Relaxed crystal structures

Ca3Al3NbSi2O14 (P321), relaxed in HSE06:
{"group": "P321", "cell": {"a": 8.02, "c": 4.911}, "sites": [["Ca", "3e", 0.4228, 0, 0], ["Al", "3f", 0.7437, 0, 0.5], ["Nb", "1a", 0, 0, 0], ["Si", "2d", "1/3", "2/3", 0.4569], ["O", "2d", "1/3", "2/3", 0.7816], ["O", "6g", 0.0909, 0.2256, 0.7591], ["O", "6g", 0.1549, 0.6829, 0.3217]]}

CaAlSiN3 (Cc), relaxed in HSE06:
{"group": "Cc", "cell": {"a": 9.848, "b": 5.647, "c": 5.033, "beta": 89.89}, "sites": [["Ca", "4a", 0, 0.3124, 0.484], ["Al", "4a", 0.1764, 0.1594, 0.0166], ["Si", "4a", 0.8279, 0.1569, 0.0118], ["N", "4a", 0.2161, 0.14, 0.3802], ["N", "4a", 0.7924, 0.1157, 0.3539], ["N", "4a", 0.9948, 0.2471, -0.0233]]}

Li2CaAl2O2N2 (P42/m), relaxed in HSE06:
{"group": "P4_2/m", "cell": {"a": 7.823, "c": 3.106}, "sites": [["Ca", "2c", 0, 0.5, 0], ["Al", "4j", 0.1876, 0.8524, 0], ["Li", "4j", 0.3722, 0.3235, 0], ["N", "4j", 0.2343, 0.0853, 0], ["O", "4j", 0.4002, 0.7624, 0]]}

CaLuAlO4 (Pnma), relaxed in HSE06:
{"group": "Pnma", "cell": {"a": 11.123, "b": 6.459, "c": 5.186}, "sites": [["Ca", "4a", 0, 0, 0], ["Lu", "4c", 0.278, 0.25, 0.9998], ["Al", "4c", 0.0992, 0.25, 0.4416], ["O", "4c", 0.1038, 0.25, 0.7756], ["O", "4c", 0.4525, 0.25, 0.1939], ["O", "8d", 0.1711, 0.0383, 0.2818]]}

CaLuAlO4 (Pnma), relaxed in HSE06:
{"group": "Pnma", "cell": {"a": 11.264, "b": 6.688, "c": 5.129}, "sites": [["Lu", "4a", 0, 0, 0], ["Ca", "4c", 0.2787, 0.25, 0.9879], ["Al", "4c", 0.0907, 0.25, 0.4249], ["O", "4c", 0.0812, 0.25, 0.7651], ["O", "4c", 0.448, 0.25, 0.2408], ["O", "8d", 0.1535, 0.0384, 0.2706]]}

CaAl2ON2 (Cmc21), relaxed in HSE06:
{"group": "Cmc2_1", "cell": {"a": 9.63, "b": 5.836, "c": 5.212}, "sites": [["Ca", "4a", 0, 0.3224, 0.484], ["Al", "8b", 0.1785, 0.1568, -0.0022], ["N", "8b", 0.2, 0.1319, 0.3517], ["O", "4a", 0, 0.2715, 0.9459]]}
